Relaxed structures from a DFT study of NH2NH adsorbed on Ir(111) precovered with 11.6 F per nm²

They can include metastable forms and reference structures, such as a clean host or a free molecule. Learned potentials proposed many of the starting structures, and made any amorphous part.

A slab (F12H3Ir96N2), relaxed in rev-vdW-DF2 with the first 64 atoms held:
113
Lattice="10.9144 0 0 -5.4572 9.4522 0 0 0 27.5" pbc="T T F"
Ir 1.364 0.788 6
Ir 4.093 0.788 6
Ir 6.822 0.788 6
Ir 9.55 0.788 6
Ir 0 3.151 6
Ir 2.729 3.151 6
Ir 5.457 3.151 6
Ir 8.186 3.151 6
Ir -1.364 5.514 6
Ir 1.364 5.514 6
Ir 4.093 5.514 6
Ir 6.822 5.514 6
Ir -2.729 7.877 6
Ir 0 7.877 6
Ir 2.729 7.877 6
Ir 5.457 7.877 6
Ir 0 0 8.228
Ir 2.729 0 8.228
Ir 5.457 0 8.228
Ir 8.186 0 8.228
Ir -1.364 2.363 8.228
Ir 1.364 2.363 8.228
Ir 4.093 2.363 8.228
Ir 6.822 2.363 8.228
Ir -2.729 4.726 8.228
Ir 0 4.726 8.228
Ir 2.729 4.726 8.228
Ir 5.457 4.726 8.228
Ir -4.093 7.089 8.228
Ir -1.364 7.089 8.228
Ir 1.364 7.089 8.228
Ir 4.093 7.089 8.228
Ir 0 1.575 10.456
Ir 2.729 1.575 10.456
Ir 5.457 1.575 10.456
Ir 8.186 1.575 10.456
Ir -1.364 3.938 10.456
Ir 1.364 3.938 10.456
Ir 4.093 3.938 10.456
Ir 6.822 3.938 10.456
Ir -2.729 6.301 10.456
Ir 0 6.301 10.456
Ir 2.729 6.301 10.456
Ir 5.457 6.301 10.456
Ir -4.093 8.665 10.456
Ir -1.364 8.665 10.456
Ir 1.364 8.665 10.456
Ir 4.093 8.665 10.456
Ir 1.364 0.788 12.684
Ir 4.093 0.788 12.684
Ir 6.822 0.788 12.684
Ir 9.55 0.788 12.684
Ir 0 3.151 12.684
Ir 2.729 3.151 12.684
Ir 5.457 3.151 12.684
Ir 8.186 3.151 12.684
Ir -1.364 5.514 12.684
Ir 1.364 5.514 12.684
Ir 4.093 5.514 12.684
Ir 6.822 5.514 12.684
Ir -2.729 7.877 12.684
Ir 0 7.877 12.684
Ir 2.729 7.877 12.684
Ir 5.457 7.877 12.684
Ir 1.36 2.343 14.915
Ir -1.356 2.357 14.945
Ir 4.087 2.352 14.875
Ir 6.844 2.353 14.883
Ir -2.709 4.732 14.926
Ir -0.003 4.734 14.923
Ir 2.749 4.732 14.914
Ir 5.471 4.742 14.881
Ir 0.01 9.447 14.948
Ir -4.083 7.089 14.953
Ir -1.354 7.094 14.958
Ir 1.373 7.086 14.96
Ir 4.097 7.09 14.951
Ir -2.721 9.44 14.952
Ir 2.733 9.443 14.952
Ir 5.46 9.442 14.955
Ir 1.395 3.928 17.037
Ir 6.843 3.941 17.048
Ir 0.008 1.589 17.1
Ir 2.714 1.586 17.095
Ir 5.427 1.612 17.087
Ir 8.167 1.58 17.089
Ir -1.348 3.932 17.094
Ir 4.097 3.889 17.095
Ir 2.749 6.247 17.109
Ir -2.725 6.282 17.1
Ir 0.022 6.275 17.106
Ir 5.457 6.269 17.096
Ir -4.084 8.654 17.104
Ir -1.349 8.679 17.108
Ir 1.36 8.679 17.108
Ir 4.09 8.654 17.102
N 5.051 2.905 18.701
F 0.019 1.613 19.003
F 8.078 1.631 19.035
F 2.755 1.667 19.044
N 6.263 3.604 19.041
F -1.387 3.925 19.01
F -2.752 6.232 19.008
F 0.031 6.249 19.007
F 2.741 6.169 19.022
F 5.458 6.16 19.039
F -4.087 8.649 18.999
F 4.092 8.65 18.997
F -1.339 8.701 19.011
F 1.356 8.681 19.01
H 4.468 2.562 19.488
H 6.95 2.977 19.515
H 6.066 4.511 19.517

A slab (F12H3Ir96N2), relaxed in rev-vdW-DF2 with the first 64 atoms held:
113
Lattice="10.9144 0 0 -5.4572 9.4522 0 0 0 27.5" pbc="T T F"
Ir 1.364 0.788 6
Ir 4.093 0.788 6
Ir 6.822 0.788 6
Ir 9.55 0.788 6
Ir 0 3.151 6
Ir 2.729 3.151 6
Ir 5.457 3.151 6
Ir 8.186 3.151 6
Ir -1.364 5.514 6
Ir 1.364 5.514 6
Ir 4.093 5.514 6
Ir 6.822 5.514 6
Ir -2.729 7.877 6
Ir 0 7.877 6
Ir 2.729 7.877 6
Ir 5.457 7.877 6
Ir 0 0 8.228
Ir 2.729 0 8.228
Ir 5.457 0 8.228
Ir 8.186 0 8.228
Ir -1.364 2.363 8.228
Ir 1.364 2.363 8.228
Ir 4.093 2.363 8.228
Ir 6.822 2.363 8.228
Ir -2.729 4.726 8.228
Ir 0 4.726 8.228
Ir 2.729 4.726 8.228
Ir 5.457 4.726 8.228
Ir -4.093 7.089 8.228
Ir -1.364 7.089 8.228
Ir 1.364 7.089 8.228
Ir 4.093 7.089 8.228
Ir 0 1.575 10.456
Ir 2.729 1.575 10.456
Ir 5.457 1.575 10.456
Ir 8.186 1.575 10.456
Ir -1.364 3.938 10.456
Ir 1.364 3.938 10.456
Ir 4.093 3.938 10.456
Ir 6.822 3.938 10.456
Ir -2.729 6.301 10.456
Ir 0 6.301 10.456
Ir 2.729 6.301 10.456
Ir 5.457 6.301 10.456
Ir -4.093 8.665 10.456
Ir -1.364 8.665 10.456
Ir 1.364 8.665 10.456
Ir 4.093 8.665 10.456
Ir 1.364 0.788 12.684
Ir 4.093 0.788 12.684
Ir 6.822 0.788 12.684
Ir 9.55 0.788 12.684
Ir 0 3.151 12.684
Ir 2.729 3.151 12.684
Ir 5.457 3.151 12.684
Ir 8.186 3.151 12.684
Ir -1.364 5.514 12.684
Ir 1.364 5.514 12.684
Ir 4.093 5.514 12.684
Ir 6.822 5.514 12.684
Ir -2.729 7.877 12.684
Ir 0 7.877 12.684
Ir 2.729 7.877 12.684
Ir 5.457 7.877 12.684
Ir -1.358 2.356 14.949
Ir 1.365 2.358 14.949
Ir 4.083 2.352 14.879
Ir 6.843 2.352 14.883
Ir -2.706 4.731 14.924
Ir 0.01 4.708 14.924
Ir 2.732 4.726 14.941
Ir 5.465 4.743 14.884
Ir -4.092 7.09 14.949
Ir -1.369 7.097 14.921
Ir 1.385 7.096 14.929
Ir -2.728 9.448 14.95
Ir 0.011 9.45 14.943
Ir 4.098 7.088 14.951
Ir -5.452 9.448 14.958
Ir 2.735 9.449 14.951
Ir 6.845 3.945 17.049
Ir 0.007 6.297 17.044
Ir -0.002 1.578 17.103
Ir 2.727 1.57 17.095
Ir 5.43 1.607 17.091
Ir 8.163 1.578 17.09
Ir 4.118 3.89 17.085
Ir -1.362 3.95 17.1
Ir 1.378 3.95 17.101
Ir -2.706 6.287 17.096
Ir 2.732 6.275 17.102
Ir 5.455 6.271 17.093
Ir -4.083 8.65 17.101
Ir -1.338 8.657 17.101
Ir 1.351 8.668 17.107
Ir 4.088 8.656 17.104
N 5.053 2.91 18.701
F -0.008 1.576 18.997
F 2.785 1.602 19.031
F 8.071 1.627 19.035
N 6.266 3.607 19.044
F -1.399 3.955 19.016
F 1.377 3.965 19.013
F -2.723 6.244 19.013
F 5.455 6.163 19.037
F 2.712 6.264 19.013
F -4.085 8.642 18.995
F 1.335 8.647 19.017
F -1.324 8.652 19.013
F 4.09 8.653 18.999
H 4.464 2.577 19.488
H 6.952 2.979 19.517
H 6.069 4.513 19.521

A slab (F12H3Ir96N2), relaxed in rev-vdW-DF2 with the first 64 atoms held:
113
Lattice="10.9144 0 0 -5.4572 9.4522 0 0 0 27.5" pbc="T T F"
Ir 1.364 0.788 6
Ir 4.093 0.788 6
Ir 6.822 0.788 6
Ir 9.55 0.788 6
Ir 0 3.151 6
Ir 2.729 3.151 6
Ir 5.457 3.151 6
Ir 8.186 3.151 6
Ir -1.364 5.514 6
Ir 1.364 5.514 6
Ir 4.093 5.514 6
Ir 6.822 5.514 6
Ir -2.729 7.877 6
Ir 0 7.877 6
Ir 2.729 7.877 6
Ir 5.457 7.877 6
Ir 0 0 8.228
Ir 2.729 0 8.228
Ir 5.457 0 8.228
Ir 8.186 0 8.228
Ir -1.364 2.363 8.228
Ir 1.364 2.363 8.228
Ir 4.093 2.363 8.228
Ir 6.822 2.363 8.228
Ir -2.729 4.726 8.228
Ir 0 4.726 8.228
Ir 2.729 4.726 8.228
Ir 5.457 4.726 8.228
Ir -4.093 7.089 8.228
Ir -1.364 7.089 8.228
Ir 1.364 7.089 8.228
Ir 4.093 7.089 8.228
Ir 0 1.575 10.456
Ir 2.729 1.575 10.456
Ir 5.457 1.575 10.456
Ir 8.186 1.575 10.456
Ir -1.364 3.938 10.456
Ir 1.364 3.938 10.456
Ir 4.093 3.938 10.456
Ir 6.822 3.938 10.456
Ir -2.729 6.301 10.456
Ir 0 6.301 10.456
Ir 2.729 6.301 10.456
Ir 5.457 6.301 10.456
Ir -4.093 8.665 10.456
Ir -1.364 8.665 10.456
Ir 1.364 8.665 10.456
Ir 4.093 8.665 10.456
Ir 1.364 0.788 12.684
Ir 4.093 0.788 12.684
Ir 6.822 0.788 12.684
Ir 9.55 0.788 12.684
Ir 0 3.151 12.684
Ir 2.729 3.151 12.684
Ir 5.457 3.151 12.684
Ir 8.186 3.151 12.684
Ir -1.364 5.514 12.684
Ir 1.364 5.514 12.684
Ir 4.093 5.514 12.684
Ir 6.822 5.514 12.684
Ir -2.729 7.877 12.684
Ir 0 7.877 12.684
Ir 2.729 7.877 12.684
Ir 5.457 7.877 12.684
Ir 0.005 4.713 14.836
Ir 2.718 0.001 14.92
Ir 5.479 0.007 14.917
Ir 1.371 2.347 14.921
Ir 9.553 2.341 14.929
Ir 4.099 2.361 14.949
Ir 2.739 4.713 14.936
Ir 8.185 4.713 14.936
Ir -1.367 7.076 14.894
Ir 1.381 7.09 14.923
Ir 6.832 2.363 14.954
Ir 5.463 4.719 14.962
Ir 4.101 7.081 14.957
Ir 6.825 7.078 14.95
Ir 2.738 9.444 14.957
Ir 5.457 9.437 14.951
Ir -1.355 8.651 17.031
Ir 0.014 1.56 17.088
Ir 2.734 1.566 17.097
Ir 5.457 1.557 17.1
Ir 8.205 1.583 17.108
Ir 4.07 3.93 17.103
Ir 6.862 3.935 17.106
Ir -1.307 3.958 17.087
Ir 1.324 3.957 17.08
Ir -2.691 6.3 17.098
Ir -0.009 6.336 17.063
Ir 2.717 6.283 17.094
Ir 5.47 6.292 17.109
Ir 1.347 8.649 17.098
Ir -4.059 8.654 17.102
Ir 4.095 8.655 17.109
N 0.019 4.219 18.7
F 5.445 1.526 19.002
F 0.021 1.616 19.021
F 2.725 1.572 19.007
F 8.228 1.6 19.011
F 4.059 3.931 19.005
F 6.881 3.942 19.009
N 0.019 5.616 19.047
F 2.634 6.229 19.04
F 5.476 6.291 19.003
F -4.02 8.649 19.006
F 1.251 8.575 19.019
F 4.093 8.645 19.004
F -2.566 6.303 19.057
H 0.022 3.538 19.484
H -0.863 5.885 19.534
H 0.908 5.898 19.517
